Relaxed structures from a DFT study of S on O's site in MgO (Fm-3m)

They can include metastable forms and reference structures, such as a clean host or a free molecule. Learned potentials proposed many of the starting structures, and made any amorphous part.

A periodic cell (Mg80O79S), relaxed in DD-r2SCAN (33.3% exact exchange):
160
Lattice="4.1658 8.3316 -8.3316 8.3316 8.3316 4.1658 8.3316 -8.3316 4.1658" pbc="T T T"
Mg 4.166 6.25 -6.251
O 6.247 6.205 -6.204
Mg 8.328 6.25 -6.249
O 8.373 8.332 -6.203
Mg 8.329 10.413 -6.249
Mg 6.247 8.332 -6.07
O 8.327 2.086 -4.166
Mg 10.392 2.107 -4.168
O 12.453 2.127 -4.166
Mg 4.165 4.166 -4.165
O 6.247 4.154 -4.152
Mg 8.328 4.169 -4.164
O 10.401 4.178 -4.166
Mg 12.473 4.188 -4.166
O 4.162 6.248 -4.158
O 8.33 6.249 -4.157
Mg 10.41 6.25 -4.164
O 12.495 6.254 -4.164
O 10.425 8.332 -4.151
Mg 12.5 8.332 -4.16
O 8.33 10.415 -4.157
Mg 10.41 10.414 -4.164
O 12.495 10.409 -4.164
O 10.401 12.485 -4.166
Mg 12.473 12.476 -4.166
O 12.453 14.536 -4.166
Mg 6.246 6.225 -4.144
O 6.245 8.332 -4.119
Mg 8.351 8.332 -4.144
O 8.331 0 -2.082
Mg 10.393 0 -2.062
O 2.083 2.127 -2.126
Mg 4.164 2.082 -2.08
O 6.257 2.083 -2.081
Mg 8.331 2.086 -2.082
O 10.405 2.083 -2.084
Mg 12.498 2.082 -2.085
O 4.167 4.174 -2.083
Mg 6.249 4.163 -2.08
O 8.331 4.166 -2.082
Mg 10.413 4.162 -2.085
O 12.495 4.174 -2.082
Mg 14.579 4.188 -2.059
O 16.663 4.174 -2.081
O 6.247 6.246 -2.078
Mg 8.331 6.246 -2.082
O 10.415 6.246 -2.086
Mg 12.498 6.25 -2.083
O 14.581 6.254 -2.08
O 8.331 8.332 -2.082
Mg 10.419 8.332 -2.088
O 12.505 8.332 -2.085
Mg 14.585 8.332 -2.085
Mg 8.331 10.418 -2.082
O 10.415 10.418 -2.086
Mg 12.498 10.413 -2.083
O 14.581 10.409 -2.08
Mg 10.413 12.501 -2.085
O 12.495 12.49 -2.082
Mg 14.579 12.476 -2.059
O 16.663 12.49 -2.081
O 12.452 0 -2.04
O 14.579 2.127 -2.039
Mg 6.269 -2.107 0.003
O 8.335 -2.086 0.001
Mg 10.413 -2.082 -0.004
S 2.082 0 0.001
Mg 4.343 0 0.002
O 6.294 0 0.004
Mg 8.337 0 0.006
O 10.4 0 0.011
Mg 12.47 0 0.02
O 4.209 2.127 0.001
Mg 6.269 2.107 0.003
O 8.335 2.086 0.001
Mg 10.413 2.082 -0.004
O 12.493 2.084 0.008
Mg 14.577 2.107 0.022
Mg 2.082 2.262 0
Mg 4.189 4.188 0.001
O 6.261 4.178 0.001
Mg 8.334 4.169 -0.001
O 10.414 4.154 -0.012
Mg 12.497 4.166 0.001
O 14.579 4.178 0.013
Mg 16.66 4.162 0.002
Mg 6.252 6.25 -0.001
O 8.332 6.249 -0.008
Mg 10.416 6.225 -0.021
O 12.5 6.248 -0.007
Mg 14.581 6.25 0.005
O 16.659 6.246 0
Mg 18.724 6.225 -0.002
Mg 8.311 8.332 -0.021
O 10.417 8.332 -0.046
Mg 12.523 8.332 -0.019
O 14.594 8.332 -0.01
Mg 16.657 8.332 -0.005
O 18.699 8.332 -0.003
Mg 20.65 8.332 -0.001
Mg 10.416 10.438 -0.021
O 12.5 10.416 -0.007
Mg 14.581 10.414 0.005
Mg 10.415 8.332 1.905
O 10.415 6.205 2.04
O 8.288 8.332 2.039
O 12.542 8.332 2.041
Mg 6.248 -4.166 2.083
O 8.33 -4.158 2.082
Mg 10.414 -4.144 2.06
O 6.255 -2.084 2.087
Mg 8.332 -2.082 2.084
O 10.413 -2.077 2.081
Mg 12.496 -2.082 2.085
Mg 6.268 0 2.11
O 8.334 0 2.091
Mg 10.408 0 2.086
O 12.489 0 2.086
Mg 14.574 0 2.089
O 6.255 2.084 2.087
Mg 8.332 2.082 2.084
O 10.413 2.077 2.081
Mg 12.496 2.082 2.085
O 14.579 2.086 2.087
Mg 10.414 4.144 2.06
Mg 6.248 4.166 2.083
O 8.33 4.158 2.082
O 12.499 4.158 2.083
Mg 14.581 4.169 2.086
O 16.663 4.166 2.083
O 6.241 6.248 2.08
Mg 8.333 6.25 2.084
Mg 12.496 6.25 2.086
O 14.588 6.248 2.085
Mg 16.663 6.246 2.083
O 18.737 6.249 2.082
Mg 14.601 8.332 2.063
O 10.414 -4.118 4.166
Mg 10.414 -2.072 4.166
O 12.499 -2.077 4.165
O 10.414 0 4.166
Mg 12.494 0 4.161
O 14.569 0 4.152
Mg 10.414 2.072 4.166
O 12.499 2.077 4.165
Mg 14.584 2.082 4.165
O 16.664 2.083 4.158
O 10.414 4.118 4.166
Mg 12.52 4.144 4.167
O 14.592 4.154 4.167
Mg 16.665 4.162 4.165
O 18.746 4.178 4.153
Mg 10.414 6.07 4.166
O 12.54 6.205 4.167
Mg 12.496 -2.082 6.248
O 12.494 0 6.241
Mg 14.56 0 6.223
Mg 12.496 2.082 6.248
O 14.572 2.084 6.246
Mg 16.665 2.082 6.25

A periodic cell (Mg80O79S, charge +2), relaxed in r2SCAN:
160
Lattice="4.2038 8.4076 -8.4076 8.4076 8.4076 4.2038 8.4076 -8.4076 4.2038" pbc="T T T"
Mg 4.167 6.294 -6.276
Mg 8.438 6.293 -6.277
O 6.303 6.251 -6.218
Mg 6.3 8.357 -6.133
O 8.403 2.107 -4.194
Mg 10.479 2.125 -4.206
Mg 4.204 4.211 -4.195
O 6.308 4.186 -4.169
Mg 8.412 4.202 -4.19
O 10.507 4.204 -4.204
Mg 12.593 4.228 -4.21
O 4.202 6.306 -4.192
Mg 6.303 6.275 -4.158
O 8.408 6.305 -4.197
Mg 10.513 6.305 -4.213
O 6.298 8.403 -4.165
Mg 8.415 8.408 -4.191
O 10.505 8.414 -4.213
O 8.385 10.506 -4.218
Mg 10.496 10.512 -4.216
O 10.492 12.602 -4.215
Mg 12.567 12.573 -4.193
O 12.565 14.669 -4.161
O 14.706 2.036 -2.171
O 2.101 2.192 -2.157
Mg 10.51 8.432 -2.151
Mg 6.344 0.019 -2.117
O 8.409 0.008 -2.096
Mg 10.479 -0.001 -2.082
O 12.612 -0.008 -2.103
Mg 4.239 2.136 -2.109
O 6.323 2.115 -2.086
Mg 8.414 2.113 -2.092
O 10.515 2.109 -2.096
Mg 12.611 2.099 -2.107
O 4.211 4.216 -2.093
Mg 6.319 4.208 -2.083
O 8.426 4.219 -2.08
Mg 10.514 4.196 -2.118
O 12.609 4.208 -2.095
Mg 14.705 4.226 -2.095
O 16.798 4.2 -2.105
O 6.32 6.303 -2.079
Mg 8.404 6.31 -2.118
O 10.514 6.305 -2.145
Mg 12.622 6.312 -2.127
O 14.699 6.308 -2.087
Mg 16.804 6.31 -2.097
O 8.402 8.409 -2.11
O 12.614 8.405 -2.111
Mg 14.72 8.401 -2.102
Mg 8.394 10.519 -2.117
O 10.503 10.525 -2.13
Mg 12.61 10.504 -2.111
O 14.712 10.488 -2.086
Mg 16.814 10.501 -2.097
Mg 10.497 12.626 -2.118
O 12.617 12.6 -2.098
O 16.805 12.599 -2.092
Mg 14.713 12.527 -2.008
S 2.102 -0.253 -0.254
Mg 10.514 6.322 -0.175
Mg 2.099 2.279 -0.05
O 10.511 8.41 -0.106
Mg 10.508 10.603 -0.088
O 10.509 -4.177 -0.023
Mg 6.341 -2.126 0.021
O 8.41 -2.103 0.002
Mg 10.502 -2.097 -0.001
Mg 4.414 0.019 0.015
O 6.362 0.007 0.007
Mg 8.421 -0.001 0.007
O 10.509 -0.002 -0.002
Mg 12.59 -0.007 0.022
O 4.202 2.107 -0.008
Mg 6.342 2.133 0.006
O 8.428 2.122 0.015
Mg 10.514 2.084 -0.009
O 12.609 2.108 0.003
Mg 14.702 2.109 0.016
Mg 4.219 4.231 0.004
O 6.325 4.221 0.02
Mg 8.425 4.227 0.022
Mg 12.603 4.218 0.015
O 14.691 4.202 -0.002
Mg 16.8 4.2 -0.004
Mg 6.303 6.313 0.01
Mg 14.714 6.308 0.008
O 16.8 6.3 0.002
Mg 18.874 6.284 0.014
Mg 8.367 8.424 -0.039
Mg 12.655 8.422 -0.037
O 14.721 8.405 -0.003
Mg 16.804 8.409 -0.001
O 18.861 8.413 0.001
Mg 20.807 8.424 0.013
O 12.605 10.517 -0.009
Mg 14.72 10.501 0.019
O 10.516 4.259 0.054
O 8.472 6.33 0.054
O 12.553 6.326 0.051
Mg 10.51 8.675 1.758
Mg 6.303 -4.204 2.105
O 8.402 -4.194 2.099
Mg 10.508 -4.156 2.073
O 6.314 -2.102 2.111
Mg 8.411 -2.1 2.104
O 10.51 -2.096 2.1
Mg 12.612 -2.1 2.111
O 4.197 -0.008 2.098
Mg 6.333 -0.001 2.123
O 8.412 -0.003 2.106
Mg 10.508 -0.018 2.104
O 12.61 -0.007 2.104
Mg 14.704 -0.002 2.107
Mg 4.198 2.099 2.092
O 6.312 2.11 2.095
Mg 8.404 2.078 2.106
O 10.514 2.055 2.098
Mg 12.62 2.074 2.107
O 14.698 2.113 2.101
Mg 10.512 4.026 2.116
Mg 6.296 4.211 2.106
Mg 14.714 4.209 2.105
O 16.805 4.206 2.093
O 8.469 4.256 2.124
O 12.553 4.253 2.121
O 6.296 6.315 2.111
O 14.716 6.313 2.111
Mg 16.81 6.307 2.106
O 18.902 6.311 2.104
O 8.363 8.454 2.056
O 12.656 8.454 2.06
Mg 8.341 6.365 2.161
Mg 12.676 6.364 2.162
O 10.51 6.884 2.678
O 8.409 -6.304 4.194
O 10.504 -4.161 4.203
O 8.407 -2.098 4.202
Mg 10.51 -2.09 4.203
O 12.613 -2.099 4.212
Mg 8.411 -0.005 4.201
O 10.51 -0.01 4.208
Mg 12.608 -0.007 4.201
O 14.705 -0.001 4.192
Mg 10.511 2.05 4.225
O 8.402 2.092 4.196
O 12.615 2.091 4.2
Mg 14.713 2.102 4.198
O 16.821 2.11 4.186
O 10.51 4.097 4.202
Mg 12.653 4.163 4.218
O 14.721 4.193 4.201
Mg 16.811 4.212 4.196
O 12.654 6.261 4.248
Mg 10.507 5.961 4.467
O 12.605 0 6.303
Mg 14.675 0.019 6.279
O 14.699 2.111 6.304
Mg 16.779 2.135 6.291

A periodic cell (Mg80O79S, charge +1, net moment 1 μB), relaxed in r2SCAN:
160
Lattice="4.2038 8.4076 -8.4076 8.4076 8.4076 4.2038 8.4076 -8.4076 4.2038" pbc="T T T"
Mg 4.198 6.293 -6.301
O 6.304 6.265 -6.265
Mg 8.41 6.301 -6.291
O 8.446 8.408 -6.263
Mg 8.417 10.517 -6.298
Mg 6.332 8.382 -6.1
O 8.401 2.103 -4.203
Mg 10.479 2.117 -4.209
Mg 4.203 4.204 -4.203
O 6.304 4.19 -4.188
Mg 8.405 4.202 -4.199
O 10.51 4.202 -4.205
Mg 12.596 4.235 -4.208
O 4.202 6.307 -4.2
Mg 6.304 6.274 -4.172
O 8.409 6.302 -4.195
Mg 10.509 6.306 -4.2
O 12.609 6.312 -4.204
Mg 8.434 8.407 -4.173
O 10.519 8.407 -4.19
Mg 12.616 8.408 -4.197
O 8.401 10.509 -4.197
Mg 10.505 10.509 -4.2
O 12.607 10.502 -4.203
O 10.493 12.6 -4.204
Mg 12.579 12.579 -4.203
O 12.569 14.672 -4.204
O 6.304 8.405 -4.15
Mg 6.332 0.004 -2.113
O 8.406 0 -2.101
Mg 10.481 -0.004 -2.089
O 12.603 -0.006 -2.096
O 2.101 2.143 -2.141
Mg 4.207 2.115 -2.105
O 6.31 2.099 -2.096
Mg 8.408 2.104 -2.102
O 10.514 2.096 -2.11
Mg 12.618 2.097 -2.107
O 14.718 2.114 -2.09
O 4.204 4.212 -2.101
Mg 6.309 4.201 -2.097
O 8.413 4.2 -2.101
Mg 10.511 4.199 -2.106
O 12.616 4.203 -2.107
Mg 14.714 4.235 -2.083
O 16.81 4.21 -2.1
O 6.306 6.301 -2.095
Mg 8.408 6.3 -2.101
O 10.512 6.299 -2.107
Mg 12.611 6.31 -2.105
O 14.709 6.313 -2.096
Mg 16.809 6.309 -2.101
O 8.406 8.408 -2.101
Mg 10.513 8.41 -2.111
O 12.616 8.408 -2.103
Mg 14.714 8.408 -2.104
O 16.806 8.407 -2.105
Mg 8.405 10.515 -2.101
O 10.507 10.515 -2.107
Mg 12.61 10.507 -2.103
O 14.712 10.501 -2.095
Mg 16.809 10.505 -2.101
Mg 10.504 12.614 -2.105
O 12.609 12.603 -2.101
Mg 14.711 12.579 -2.069
O 16.814 12.606 -2.1
O 10.508 8.41 -0.052
Mg 6.334 -2.117 0.008
O 8.412 -2.103 0.001
Mg 10.509 -2.1 -0.005
S 2.101 0 0.001
Mg 4.411 0.033 0.032
O 6.359 0.003 0.007
Mg 8.42 0.002 0.006
O 10.509 0.001 -0.002
Mg 12.592 -0.004 0.028
O 4.244 2.144 0.003
Mg 6.337 2.134 0.004
O 8.419 2.106 -0.001
Mg 10.512 2.099 -0.004
O 12.615 2.098 -0.001
Mg 14.713 2.12 0.03
Mg 2.133 2.31 -0.025
Mg 4.234 4.236 0.001
O 6.32 4.216 0.003
Mg 8.412 4.207 -0.001
O 10.515 4.199 -0.005
Mg 12.61 4.204 0.001
O 14.705 4.209 0.007
Mg 16.808 4.201 0.004
Mg 6.308 6.307 -0.001
O 8.412 6.306 -0.005
Mg 10.508 6.288 -0.028
O 12.605 6.31 0.003
Mg 14.708 6.309 0.006
O 16.802 6.302 0.003
Mg 18.883 6.274 -0.002
Mg 8.379 8.408 -0.029
Mg 12.628 8.412 -0.026
O 14.711 8.407 0.004
Mg 16.801 8.406 -0.004
O 18.861 8.405 -0.005
Mg 20.81 8.375 -0.03
Mg 10.509 10.542 -0.029
O 12.61 10.508 -0.002
Mg 14.712 10.508 0.007
Mg 10.481 8.434 1.898
Mg 6.305 -4.204 2.103
O 8.406 -4.198 2.102
Mg 10.51 -4.172 2.071
O 6.309 -2.102 2.104
Mg 8.411 -2.098 2.103
O 10.509 -2.093 2.097
Mg 12.61 -2.099 2.105
Mg 6.335 0.001 2.137
O 8.414 0.001 2.107
Mg 10.507 0 2.106
O 12.605 0 2.105
Mg 14.707 -0.002 2.113
O 6.313 2.103 2.105
Mg 8.411 2.099 2.103
O 10.511 2.095 2.098
Mg 12.609 2.098 2.107
O 14.708 2.108 2.109
Mg 6.305 4.204 2.103
O 8.41 4.198 2.102
Mg 10.506 4.173 2.085
O 12.605 4.205 2.109
Mg 14.709 4.209 2.108
O 16.808 4.208 2.103
O 6.296 6.305 2.101
Mg 8.396 6.299 2.096
O 10.503 6.294 2.093
Mg 12.602 6.311 2.109
O 14.706 6.312 2.112
Mg 16.812 6.304 2.104
O 18.911 6.309 2.098
O 8.367 8.407 2.062
O 12.618 8.414 2.098
O 8.403 -6.302 4.197
O 10.51 -4.148 4.202
Mg 10.51 -2.084 4.203
O 12.613 -2.095 4.205
O 10.508 0 4.205
Mg 12.605 -0.001 4.2
O 14.701 0 4.192
Mg 10.507 2.085 4.207
O 12.612 2.096 4.206
Mg 14.711 2.102 4.202
O 16.812 2.106 4.197
O 10.506 4.148 4.208
Mg 12.624 4.173 4.21
O 14.711 4.206 4.207
Mg 16.816 4.206 4.201
O 18.916 4.218 4.191
Mg 10.476 6.098 4.231
O 12.614 6.302 4.213
Mg 14.681 -0.001 6.273
O 14.708 2.102 6.306
Mg 16.811 2.107 6.293

A periodic cell (Mg80O79S), relaxed in r2SCAN:
160
Lattice="4.2038 8.4076 -8.4076 8.4076 8.4076 4.2038 8.4076 -8.4076 4.2038" pbc="T T T"
Mg 4.203 6.307 -6.307
O 6.303 6.262 -6.261
Mg 8.404 6.307 -6.305
O 8.449 8.408 -6.26
Mg 8.404 10.509 -6.305
Mg 6.303 8.408 -6.128
O 8.403 2.105 -4.204
Mg 10.487 2.126 -4.205
O 12.566 2.146 -4.204
Mg 4.203 4.204 -4.203
O 6.304 4.192 -4.19
Mg 8.404 4.207 -4.202
O 10.495 4.216 -4.203
Mg 12.586 4.225 -4.203
O 4.199 6.305 -4.195
Mg 6.302 6.282 -4.182
O 8.405 6.306 -4.194
Mg 10.504 6.307 -4.201
O 12.608 6.311 -4.201
O 6.301 8.408 -4.157
Mg 8.427 8.408 -4.181
O 10.519 8.408 -4.188
Mg 12.613 8.408 -4.197
O 8.405 10.51 -4.194
Mg 10.504 10.509 -4.201
O 12.608 10.504 -4.201
O 10.495 12.599 -4.203
Mg 12.586 12.59 -4.203
O 12.566 14.669 -4.204
O 8.406 0 -2.101
Mg 10.487 0 -2.081
O 12.565 0 -2.058
O 2.102 2.146 -2.145
Mg 4.202 2.101 -2.099
O 6.313 2.102 -2.1
Mg 8.406 2.105 -2.101
O 10.499 2.102 -2.102
Mg 12.611 2.101 -2.103
O 14.711 2.146 -2.057
O 4.204 4.212 -2.102
Mg 6.306 4.201 -2.098
O 8.406 4.204 -2.101
Mg 10.507 4.201 -2.104
O 12.608 4.212 -2.1
Mg 14.712 4.225 -2.077
O 16.815 4.212 -2.099
O 6.303 6.303 -2.097
Mg 8.406 6.303 -2.101
O 10.509 6.303 -2.104
Mg 12.611 6.307 -2.102
O 14.714 6.311 -2.099
O 8.406 8.408 -2.101
Mg 10.514 8.408 -2.106
O 12.618 8.408 -2.103
Mg 14.718 8.408 -2.104
Mg 8.406 10.513 -2.101
O 10.509 10.512 -2.104
Mg 12.611 10.509 -2.102
O 14.714 10.504 -2.099
Mg 10.507 12.615 -2.104
O 12.608 12.604 -2.1
Mg 14.712 12.59 -2.077
O 16.815 12.604 -2.099
Mg 6.326 -2.126 0.003
O 8.41 -2.105 0.002
Mg 10.507 -2.101 -0.003
S 2.101 0 0.001
Mg 4.38 0 0.002
O 6.35 0 0.005
Mg 8.411 0 0.006
O 10.494 0 0.012
Mg 12.583 0 0.021
O 4.246 2.146 0.002
Mg 6.325 2.126 0.003
O 8.41 2.105 0.002
Mg 10.507 2.101 -0.003
O 12.606 2.103 0.008
Mg 14.71 2.126 0.022
Mg 2.101 2.28 0.001
Mg 4.226 4.225 0.001
O 6.317 4.216 0.002
Mg 8.409 4.207 0
O 10.509 4.192 -0.012
Mg 12.61 4.204 0.001
O 14.711 4.216 0.014
Mg 16.811 4.201 0.002
Mg 6.308 6.307 -0.001
O 8.408 6.306 -0.008
Mg 10.511 6.282 -0.02
O 12.614 6.305 -0.006
Mg 14.714 6.307 0.005
O 16.81 6.303 0
Mg 18.895 6.282 -0.001
Mg 8.386 8.408 -0.02
O 10.512 8.408 -0.044
Mg 12.637 8.408 -0.019
O 14.727 8.408 -0.01
Mg 16.809 8.408 -0.004
O 18.87 8.408 -0.003
Mg 20.841 8.408 0
Mg 10.511 10.533 -0.02
O 12.614 10.511 -0.006
Mg 14.714 10.509 0.005
Mg 10.51 8.408 1.926
Mg 6.304 -4.204 2.103
O 8.406 -4.196 2.101
Mg 10.509 -4.182 2.079
O 6.312 -2.103 2.107
Mg 8.407 -2.101 2.104
O 10.507 -2.096 2.101
Mg 12.609 -2.101 2.104
Mg 6.324 0 2.13
O 8.409 0 2.111
Mg 10.502 0 2.106
O 12.602 0 2.105
Mg 14.707 0 2.108
O 6.312 2.103 2.107
Mg 8.407 2.101 2.104
O 10.507 2.096 2.101
Mg 12.609 2.101 2.104
O 14.711 2.105 2.107
Mg 6.304 4.204 2.103
O 8.406 4.196 2.101
Mg 10.509 4.182 2.079
O 12.612 4.196 2.102
Mg 14.713 4.207 2.106
O 16.814 4.204 2.103
O 6.297 6.305 2.099
Mg 8.409 6.307 2.104
O 10.509 6.262 2.059
Mg 12.61 6.307 2.105
O 14.721 6.306 2.104
Mg 16.814 6.303 2.103
O 18.907 6.306 2.102
O 8.364 8.408 2.058
O 12.655 8.408 2.06
Mg 14.733 8.408 2.083
O 10.508 -4.157 4.205
Mg 10.508 -2.092 4.205
O 12.612 -2.096 4.203
O 10.508 0 4.205
Mg 12.607 0 4.199
O 14.701 0 4.19
Mg 10.508 2.092 4.205
O 12.612 2.096 4.203
Mg 14.716 2.101 4.203
O 16.815 2.102 4.196
O 10.508 4.157 4.205
Mg 12.634 4.182 4.205
O 14.725 4.192 4.205
Mg 16.817 4.201 4.204
O 18.916 4.216 4.192
Mg 10.508 6.128 4.205
O 12.654 6.262 4.206
Mg 12.609 -2.101 6.306
O 12.608 0 6.299
Mg 14.692 0 6.28
Mg 12.609 2.101 6.306
O 14.705 2.103 6.303
Mg 16.816 2.101 6.307
